Relaxed structures: Cmcm ZrSi2(010) on Pnma SrZrO3(010)

5 cells of ZrSi2(010) on 2 of SrZrO3(010), with [201] along [101]; the film is strained by +0.2% and −0.3% in the plane and +0.2% along its normal. The learned potential PET-MAD placed the film on the substrate, for up to three pairs of terminations. DFT then relaxed up to 6 Å on each side of the interface, with the rest of the substrate held and the rest of the film rigid, and the same atoms of each slab alone.

The interface (60 O, 40 Si, 20 Sr and 40 Zr atoms), relaxed in r2SCAN+rVV10:
160
Lattice="5.782 5.8258 0 -5.782 5.8258 0 0 0 48" pbc="T T F"
O -2.51 2.736 7.285
O -0.38 5.648 7.284
O 5.402 5.648 7.284
O -2.51 8.562 7.285
Sr -0.111 3.154 7.433
Sr -2.775 6.064 7.429
Sr 3.007 6.064 7.429
Sr -0.111 8.98 7.433
O 1.163 1.737 9.031
O -4.052 4.651 9.03
O 1.73 4.651 9.03
O 1.163 7.563 9.031
Zr 0.014 0.02 9.285
Zr -2.903 2.931 9.285
Zr 2.879 2.931 9.285
Zr 0.014 5.846 9.285
O -1.166 4.085 9.587
O -1.724 6.997 9.586
O 4.058 6.997 9.586
O -1.166 9.91 9.587
Sr -0.021 2.729 11.396
O 2.478 3.032 11.382
Sr -2.868 5.641 11.395
Sr 2.914 5.641 11.395
O -5.368 5.944 11.381
O 0.414 5.944 11.381
Sr -0.021 8.555 11.396
O 2.478 8.858 11.382
O -1.227 4.151 13.107
O -1.664 7.064 13.107
O 4.118 7.064 13.107
O -1.227 9.977 13.107
Zr 0 0 13.42
Zr -2.891 2.913 13.42
Zr 2.891 2.913 13.42
Zr 0 5.826 13.42
O 1.227 1.675 13.732
O -4.118 4.588 13.732
O 1.664 4.588 13.732
O 1.227 7.5 13.732
O -2.47 2.806 15.47
Sr 0.036 3.091 15.47
O -0.421 5.719 15.47
O 5.361 5.718 15.47
Sr -2.927 6.004 15.47
Sr 2.855 6.004 15.47
O -2.47 8.631 15.47
Sr 0.036 8.917 15.47
O 1.227 1.675 17.208
O -4.118 4.588 17.208
O 1.664 4.588 17.208
O 1.227 7.5 17.208
Zr 0 0 17.521
Zr -2.891 2.913 17.521
Zr 2.891 2.913 17.521
Zr 0 5.826 17.521
O -1.227 4.151 17.834
O -1.664 7.064 17.834
O 4.118 7.064 17.834
O -1.227 9.977 17.834
Sr -0.036 2.735 19.572
O 2.47 3.02 19.572
Sr -2.855 5.648 19.572
Sr 2.927 5.648 19.572
O -5.361 5.933 19.572
O 0.42 5.933 19.572
Sr -0.036 8.561 19.572
O 2.47 8.846 19.572
O -1.643 7.07 21.248
O -1.241 4.148 21.349
O -1.252 10.01 21.255
O 4.119 7.091 21.395
Zr 0.007 5.833 21.605
Zr -2.884 8.73 21.616
Zr 2.862 8.751 21.636
Zr 0.003 11.641 21.604
O 1.227 1.675 21.903
O -4.13 4.585 21.9
O 1.665 4.585 21.917
O 1.236 7.492 21.932
Sr -0.07 3.116 23.585
O -0.422 5.749 23.649
Sr 2.909 6.056 23.647
O -2.358 8.566 23.625
O 5.401 5.658 23.658
Sr -2.94 5.933 23.683
Sr 0.1 8.868 23.745
O -2.646 2.897 23.794
O 1.227 1.663 25.082
O 1.643 4.522 25.078
Zr 2.762 2.925 25.554
Zr 0.001 0.107 25.658
Zr 0.046 5.767 25.652
O 1.125 7.517 25.686
O -4.075 4.681 25.808
O -1.862 6.81 25.762
O -1.066 9.789 25.766
Zr -2.872 2.921 25.962
O 3.972 6.856 25.996
O -1.048 3.989 26.055
Si -1.943 6.594 27.478
Si -0.829 9.754 27.48
Si 0.599 1.779 28.022
Si 1.705 5.142 28.032
Zr -0.718 4.108 28.357
Zr -4.171 5.179 28.372
Zr 4.003 6.42 28.388
Zr 0.506 7.521 28.445
Zr 2.809 2.916 28.696
Si 2.79 8.72 28.653
Si -1.227 2.33 30.61
Si 1.026 3.502 30.646
Si -2.436 4.67 30.605
Si 3.416 4.68 30.642
Si -0.109 5.806 30.586
Si 5.693 5.801 30.575
Si -3.587 6.939 30.634
Si 2.228 6.953 30.62
Si -1.212 8.099 30.637
Si 1.046 9.29 30.611
Zr 0.487 1.722 32.772
Zr 1.643 5.218 32.772
Zr -1.826 6.383 32.772
Zr 2.8 8.713 32.772
Zr -0.67 9.878 32.772
Si 2.8 2.887 33.572
Si -0.67 4.052 33.572
Si -4.139 5.218 33.572
Si 3.956 6.383 33.572
Si 0.487 7.548 33.572
Si 1.066 3.471 35.114
Si -2.403 4.636 35.114
Si 5.691 5.801 35.114
Si 2.222 6.966 35.114
Si -1.247 8.132 35.114
Zr -1.247 2.306 35.913
Zr 3.379 4.636 35.913
Zr -0.091 5.801 35.913
Zr -3.56 6.966 35.913
Zr 1.066 9.297 35.913
Si 0.489 1.724 38.063
Si 2.8 2.89 38.06
Si -0.67 4.055 38.06
Si -4.139 5.22 38.06
Si 1.645 5.22 38.063
Si -1.824 6.385 38.063
Si 3.956 6.385 38.06
Si 0.487 7.55 38.06
Si 2.802 8.715 38.063
Si -0.668 9.88 38.063
Zr 1.062 3.469 40.177
Zr -2.407 4.634 40.177
Zr 5.688 5.799 40.177
Zr 2.219 6.964 40.177
Zr -1.25 8.13 40.177
Si -1.251 2.303 40.769
Si 3.375 4.633 40.769
Si -0.094 5.798 40.769
Si -3.564 6.964 40.769
Si 1.062 9.294 40.769

The strained slab of Cmcm ZrSi2(010) alone (40 Si and 20 Zr atoms), relaxed in r2SCAN+rVV10:
60
Lattice="5.782 5.8258 0 -5.782 5.8258 0 0 0 26.88" pbc="T T F"
Si 0.502 1.734 7.114
Si 1.658 5.23 7.113
Si -1.81 6.395 7.117
Si 2.815 8.726 7.114
Si -0.654 9.891 7.115
Zr 2.815 2.9 7.647
Zr -0.655 4.064 7.647
Zr -4.123 5.229 7.647
Zr 3.97 6.396 7.647
Zr 0.503 7.561 7.647
Si -1.232 2.317 9.759
Si 1.081 3.482 9.766
Si -2.389 4.648 9.766
Si 3.393 4.647 9.759
Si -0.076 5.813 9.759
Si 5.706 5.813 9.766
Si -3.545 6.978 9.759
Si 2.237 6.978 9.766
Si -1.233 8.143 9.766
Si 1.08 9.308 9.759
Zr 0.502 1.735 11.905
Zr 1.658 5.23 11.905
Zr -1.811 6.395 11.905
Zr 2.815 8.726 11.905
Zr -0.654 9.891 11.905
Si 2.815 2.9 12.706
Si -0.654 4.065 12.706
Si -4.124 5.23 12.706
Si 3.971 6.395 12.706
Si 0.502 7.561 12.706
Si 1.081 3.483 14.247
Si -2.388 4.649 14.247
Si 5.707 5.814 14.247
Si 2.237 6.979 14.247
Si -1.232 8.144 14.247
Zr -1.232 2.319 15.046
Zr 3.394 4.649 15.046
Zr -0.075 5.814 15.046
Zr -3.545 6.979 15.046
Zr 1.081 9.309 15.046
Si 0.504 1.737 17.197
Si 2.815 2.902 17.194
Si -0.654 4.067 17.194
Si -4.124 5.233 17.194
Si 1.66 5.232 17.197
Si -1.809 6.397 17.197
Si 3.971 6.398 17.194
Si 0.502 7.563 17.194
Si 2.817 8.728 17.197
Si -0.652 9.893 17.197
Zr 1.078 3.482 19.31
Zr -2.392 4.647 19.31
Zr 5.703 5.812 19.31
Zr 2.234 6.977 19.31
Zr -1.235 8.142 19.31
Si -1.236 2.316 19.903
Si 3.39 4.646 19.903
Si -0.079 5.811 19.903
Si -3.548 6.976 19.903
Si 1.077 9.306 19.903

The interface (60 O, 40 Si, 20 Sr and 40 Zr atoms), relaxed in r2SCAN+rVV10:
160
Lattice="5.782 5.8258 0 -5.782 5.8258 0 0 0 48" pbc="T T F"
O -2.51 2.736 7.355
O -0.38 5.648 7.354
O 5.402 5.648 7.354
O -2.51 8.562 7.355
Sr -0.111 3.154 7.503
Sr -2.775 6.064 7.499
Sr 3.007 6.064 7.499
Sr -0.111 8.98 7.503
O 1.163 1.737 9.101
O -4.052 4.651 9.1
O 1.73 4.651 9.1
O 1.163 7.563 9.101
Zr 0.014 0.02 9.355
Zr -2.903 2.931 9.355
Zr 2.879 2.931 9.355
Zr 0.014 5.846 9.355
O -1.166 4.085 9.657
O -1.724 6.997 9.656
O 4.058 6.997 9.656
O -1.166 9.91 9.657
Sr -0.021 2.729 11.466
O 2.478 3.032 11.452
Sr -2.868 5.641 11.465
Sr 2.914 5.641 11.465
O -5.368 5.944 11.452
O 0.414 5.944 11.452
Sr -0.021 8.555 11.466
O 2.478 8.858 11.452
O -1.227 4.151 13.177
O -1.664 7.064 13.177
O 4.118 7.064 13.177
O -1.227 9.977 13.177
Zr 0 0 13.49
Zr -2.891 2.913 13.49
Zr 2.891 2.913 13.49
Zr 0 5.826 13.49
O 1.227 1.675 13.803
O -4.118 4.588 13.803
O 1.664 4.588 13.803
O 1.227 7.5 13.803
O -2.47 2.806 15.541
Sr 0.036 3.091 15.541
O -0.421 5.719 15.541
O 5.361 5.718 15.541
Sr -2.927 6.004 15.541
Sr 2.855 6.004 15.541
O -2.47 8.631 15.541
Sr 0.036 8.917 15.541
O 1.227 1.675 17.279
O -4.118 4.588 17.279
O 1.664 4.588 17.279
O 1.227 7.5 17.279
Zr 0 0 17.591
Zr -2.891 2.913 17.591
Zr 2.891 2.913 17.591
Zr 0 5.826 17.591
O -1.227 4.151 17.904
O -1.664 7.064 17.904
O 4.118 7.064 17.904
O -1.227 9.977 17.904
Sr -0.036 2.735 19.642
O 2.47 3.02 19.642
Sr -2.855 5.648 19.642
Sr 2.927 5.648 19.642
O -5.361 5.933 19.642
O 0.42 5.933 19.642
Sr -0.036 8.561 19.642
O 2.47 8.846 19.642
O -1.252 4.221 21.306
O 4.092 7.075 21.325
O -1.639 7.062 21.486
O -1.228 9.955 21.48
Zr -0.01 0.021 21.682
Zr -2.875 2.939 21.659
Zr 2.849 2.885 21.722
Zr 0.051 5.786 21.681
O -4.125 4.628 21.942
O 1.751 4.623 21.94
O 1.145 1.735 21.953
O 1.253 7.514 21.971
Sr 2.815 6.16 23.63
Sr -0.069 8.878 23.649
O -2.352 2.966 23.673
Sr -2.759 5.811 23.652
O 5.244 5.965 23.722
O -0.144 5.586 23.771
O -2.693 8.414 23.858
Sr 0.084 2.914 23.997
O -4.367 4.543 25.005
O 1.352 7.502 25.143
Zr -3.025 3.227 25.655
Zr 5.476 5.725 25.749
Zr 0.34 5.879 25.779
O 1.748 4.309 25.924
O -1.385 4.525 25.945
O -1.054 9.648 25.921
O 1.242 1.296 25.956
O 3.969 7.21 26.001
Zr -2.852 8.36 25.968
O -1.23 7.097 26.42
Zr -0.33 8.83 27.831
Zr -1.531 5.334 28.024
Zr 3.355 7.515 28.157
Zr 2.022 4.246 28.252
Zr -4.743 6.565 28.265
Si -3.753 4.044 28.448
Si 0.904 6.545 28.717
Si 4.467 5.275 28.778
Si -0.244 3.045 28.857
Si -2.565 7.78 28.882
Si -2.058 3.588 30.267
Si 2.649 5.922 30.344
Si -0.801 7.101 30.272
Si 0.427 10.54 30.255
Si 1.495 2.457 30.433
Zr -0.818 1.255 31.171
Zr 0.304 4.769 31.172
Zr -3.113 5.932 31.188
Zr 1.485 8.232 31.17
Zr -1.938 9.428 31.184
Si -0.236 3.013 33.309
Si -3.705 4.178 33.309
Si 2.077 4.177 33.311
Si -1.393 5.342 33.311
Si 4.39 5.343 33.309
Si -4.862 6.507 33.311
Si 0.92 6.508 33.309
Si -2.549 7.673 33.309
Si 3.233 7.673 33.311
Si -0.236 8.838 33.311
Zr 1.497 2.429 35.451
Zr -1.973 3.594 35.451
Zr 2.653 5.924 35.451
Zr -0.816 7.089 35.451
Zr 0.34 10.585 35.451
Si -0.816 1.264 36.252
Si 0.34 4.759 36.252
Si -3.129 5.924 36.252
Si 1.497 8.255 36.252
Si -1.973 9.42 36.252
Si 2.074 4.175 37.81
Si -1.395 5.341 37.81
Si -4.864 6.506 37.81
Si 3.231 7.671 37.81
Si -0.239 8.836 37.81
Zr -0.238 3.009 38.551
Zr -3.707 4.175 38.551
Zr 4.387 5.34 38.551
Zr 0.918 6.505 38.551
Zr -2.551 7.67 38.551
Si -0.809 1.262 40.724
Si 1.494 2.43 40.725
Si -1.975 3.595 40.725
Si 0.347 4.758 40.724
Si -3.122 5.923 40.724
Si 2.65 5.926 40.725
Si -0.819 7.091 40.725
Si 1.504 8.253 40.724
Si -1.965 9.418 40.724
Si 0.338 10.586 40.725

The strained slab of Cmcm ZrSi2(010) alone (40 Si and 20 Zr atoms), relaxed in r2SCAN+rVV10:
60
Lattice="5.782 5.8258 0 -5.782 5.8258 0 0 0 25.6" pbc="T T F"
Zr 2.13 4.168 6.536
Zr -1.34 5.335 6.536
Zr -4.809 6.501 6.536
Zr 3.286 7.665 6.536
Zr -0.183 8.828 6.536
Si -0.184 3.005 6.947
Si -3.653 4.17 6.936
Si 4.443 5.333 6.931
Si 0.974 6.498 6.95
Si -2.496 7.665 6.95
Si 1.552 2.422 8.607
Si -1.919 3.588 8.604
Si 2.712 5.916 8.604
Si -0.76 7.082 8.608
Si 0.395 10.578 8.601
Zr -0.76 1.257 9.492
Zr 0.396 4.752 9.492
Zr -3.074 5.918 9.492
Zr 1.553 8.247 9.492
Zr -1.916 9.412 9.492
Si -0.181 3.006 11.615
Si -3.65 4.171 11.615
Si 2.132 4.17 11.616
Si -1.337 5.335 11.616
Si 4.445 5.336 11.615
Si -4.806 6.501 11.616
Si 0.976 6.501 11.615
Si -2.494 7.666 11.615
Si 3.288 7.666 11.616
Si -0.181 8.831 11.616
Zr 1.552 2.422 13.757
Zr -1.917 3.587 13.757
Zr 2.708 5.918 13.757
Zr -0.761 7.083 13.757
Zr 0.396 10.578 13.757
Si -0.761 1.257 14.557
Si 0.395 4.752 14.557
Si -3.074 5.918 14.557
Si 1.552 8.248 14.557
Si -1.917 9.413 14.557
Si 2.13 4.169 16.115
Si -1.34 5.334 16.115
Si -4.809 6.499 16.115
Si 3.286 7.664 16.115
Si -0.183 8.829 16.115
Zr -0.183 3.003 16.856
Zr -3.652 4.168 16.856
Zr 4.443 5.333 16.856
Zr 0.973 6.498 16.856
Zr -2.496 7.663 16.856
Si -0.754 1.255 19.03
Si 1.549 2.423 19.031
Si -1.92 3.589 19.031
Si 0.403 4.751 19.03
Si -3.067 5.916 19.03
Si 2.706 5.919 19.031
Si -0.763 7.084 19.031
Si 1.559 8.246 19.03
Si -1.91 9.411 19.03
Si 0.393 10.579 19.031

The interface (60 O, 40 Si, 20 Sr and 40 Zr atoms), relaxed in r2SCAN+rVV10:
160
Lattice="5.782 5.8258 0 -5.782 5.8258 0 0 0 48" pbc="T T F"
O -2.51 2.736 7.387
O -0.38 5.648 7.386
O 5.402 5.648 7.386
O -2.51 8.562 7.387
Sr -0.111 3.154 7.535
Sr -2.775 6.064 7.531
Sr 3.007 6.064 7.531
Sr -0.111 8.98 7.535
O 1.163 1.737 9.133
O -4.052 4.651 9.132
O 1.73 4.651 9.132
O 1.163 7.563 9.133
Zr 0.014 0.02 9.387
Zr -2.903 2.931 9.387
Zr 2.879 2.931 9.387
Zr 0.014 5.846 9.387
O -1.166 4.085 9.689
O -1.724 6.997 9.688
O 4.058 6.997 9.688
O -1.166 9.91 9.689
Sr -0.021 2.729 11.498
O 2.478 3.032 11.484
Sr -2.868 5.641 11.497
Sr 2.914 5.641 11.497
O -5.368 5.944 11.484
O 0.414 5.944 11.484
Sr -0.021 8.555 11.498
O 2.478 8.858 11.484
O -1.227 4.151 13.209
O -1.664 7.064 13.209
O 4.118 7.064 13.209
O -1.227 9.977 13.209
Zr 0 0 13.522
Zr -2.891 2.913 13.522
Zr 2.891 2.913 13.522
Zr 0 5.826 13.522
O 1.227 1.675 13.835
O -4.118 4.588 13.835
O 1.664 4.588 13.835
O 1.227 7.5 13.835
O -2.47 2.806 15.573
Sr 0.036 3.091 15.573
O -0.421 5.719 15.573
O 5.361 5.718 15.573
Sr -2.927 6.004 15.573
Sr 2.855 6.004 15.573
O -2.47 8.631 15.573
Sr 0.036 8.917 15.573
O 1.227 1.675 17.31
O -4.118 4.588 17.31
O 1.664 4.588 17.31
O 1.227 7.5 17.31
Zr 0 0 17.623
Zr -2.891 2.913 17.623
Zr 2.891 2.913 17.623
Zr 0 5.826 17.623
O -1.227 4.151 17.936
O -1.664 7.064 17.936
O 4.118 7.064 17.936
O -1.227 9.977 17.936
Sr -0.036 2.735 19.674
O 2.47 3.02 19.674
Sr -2.855 5.648 19.674
Sr 2.927 5.648 19.674
O -5.361 5.933 19.674
O 0.42 5.933 19.674
Sr -0.036 8.561 19.674
O 2.47 8.846 19.674
O -1.246 4.172 21.404
O -1.647 7.087 21.386
O 4.142 7.084 21.373
O -1.245 9.996 21.392
Zr -0.007 0.008 21.736
Zr -2.886 2.908 21.701
Zr 2.892 2.917 21.704
Zr -0.009 5.84 21.745
O 1.255 1.656 22.017
O -4.138 4.561 22.012
O 1.64 4.562 22.018
O 1.259 7.483 22.013
Sr 0.022 3.147 23.678
Sr -2.913 6.006 23.7
Sr 2.839 5.987 23.736
Sr 0.018 8.936 23.678
O -2.36 2.752 23.769
O -0.477 5.739 23.792
O 5.287 5.702 23.792
O -2.371 8.627 23.777
O 1.293 1.567 25.122
O -4.219 4.461 25.138
O 1.534 4.449 25.209
O 1.29 7.397 25.182
Zr 2.702 2.939 25.701
Zr 2.707 8.772 25.675
Zr -5.682 5.909 25.82
Zr 0.073 5.909 25.904
O 3.878 6.731 26.224
O -1.205 4.029 26.263
O -1.933 6.797 26.255
O -1.138 9.806 26.29
Si 3.609 6.566 27.926
Si -0.92 3.922 27.968
Si -2.16 6.577 27.954
Si -0.807 9.748 27.972
Si -4.362 5.273 28.146
Si 0.332 1.799 28.209
Si 1.458 5.243 28.193
Si 0.296 7.536 28.253
Si 2.506 2.965 28.401
Si 2.466 8.723 28.383
Zr -2.632 4.698 30.238
Zr 5.404 5.853 30.217
Zr -1.488 8.177 30.315
Zr 0.808 3.514 30.376
Zr 1.946 7.008 30.391
Si -1.508 2.352 31.103
Si 3.126 4.685 31.127
Si -0.359 5.841 31.119
Si -3.828 6.998 31.119
Si 0.818 9.372 31.123
Si 0.227 1.771 32.657
Si 1.384 5.267 32.657
Si -2.086 6.432 32.657
Si 2.54 8.762 32.657
Si -0.929 9.927 32.657
Zr 2.54 2.937 33.456
Zr -0.929 4.102 33.456
Zr -4.398 5.267 33.456
Zr 3.696 6.432 33.456
Zr 0.227 7.597 33.456
Si -1.506 2.354 35.594
Si 0.806 3.518 35.596
Si -2.663 4.684 35.596
Si 3.119 4.684 35.594
Si -0.35 5.849 35.594
Si 5.432 5.849 35.596
Si -3.819 7.014 35.594
Si 1.963 7.014 35.596
Si -1.507 8.179 35.596
Si 0.806 9.345 35.594
Zr 0.225 1.769 37.709
Zr 1.381 5.264 37.709
Zr -2.088 6.429 37.709
Zr 2.538 8.76 37.709
Zr -0.932 9.925 37.709
Si 2.538 2.934 38.617
Si -0.931 4.099 38.617
Si -4.4 5.265 38.617
Si 3.695 6.43 38.617
Si 0.225 7.595 38.617
Si 0.802 3.516 40.305
Si -2.667 4.681 40.305
Si 5.428 5.846 40.305
Si 1.958 7.011 40.305
Si -1.511 8.177 40.305
Zr -1.511 2.352 40.642
Zr 3.115 4.683 40.642
Zr -0.355 5.848 40.642
Zr -3.824 7.013 40.642
Zr 0.802 9.343 40.642

The strained slab of Cmcm ZrSi2(010) alone (40 Si and 20 Zr atoms), relaxed in r2SCAN+rVV10:
60
Lattice="5.782 5.8258 0 -5.782 5.8258 0 0 0 25.6" pbc="T T F"
Si 2.538 2.951 6.537
Si -0.932 4.117 6.537
Si -4.401 5.282 6.537
Si 3.694 6.447 6.537
Si 0.225 7.612 6.537
Si 0.224 1.787 6.582
Si 1.381 5.282 6.582
Si -2.088 6.447 6.582
Si 2.537 8.778 6.582
Si -0.932 9.943 6.582
Zr 0.803 3.534 8.779
Zr -2.666 4.699 8.779
Zr 5.428 5.864 8.779
Zr 1.959 7.03 8.779
Zr -1.51 8.195 8.779
Si -1.51 2.369 9.482
Si 3.116 4.699 9.482
Si -0.354 5.865 9.482
Si -3.823 7.03 9.482
Si 0.803 9.36 9.482
Si 0.225 1.786 11.045
Si 1.381 5.282 11.045
Si -2.088 6.447 11.045
Si 2.538 8.777 11.045
Si -0.932 9.942 11.045
Zr 2.538 2.952 11.844
Zr -0.932 4.117 11.844
Zr -4.401 5.282 11.844
Zr 3.694 6.447 11.844
Zr 0.225 7.612 11.844
Si -1.509 2.369 13.982
Si 0.804 3.533 13.984
Si -2.665 4.699 13.984
Si 3.117 4.699 13.982
Si -0.352 5.864 13.982
Si 5.429 5.864 13.984
Si -3.821 7.03 13.982
Si 1.96 7.029 13.984
Si -1.509 8.194 13.984
Si 0.804 9.36 13.982
Zr 0.222 1.784 16.097
Zr 1.379 5.279 16.097
Zr -2.09 6.444 16.097
Zr 2.535 8.775 16.097
Zr -0.934 9.94 16.097
Si 2.536 2.949 17.005
Si -0.933 4.115 17.005
Si -4.403 5.28 17.005
Si 3.692 6.445 17.005
Si 0.223 7.61 17.005
Si 0.8 3.531 18.693
Si -2.67 4.696 18.693
Si 5.425 5.861 18.693
Si 1.956 7.026 18.693
Si -1.513 8.192 18.693
Zr -1.514 2.367 19.03
Zr 3.112 4.698 19.03
Zr -0.357 5.863 19.03
Zr -3.826 7.028 19.03
Zr 0.799 9.358 19.03
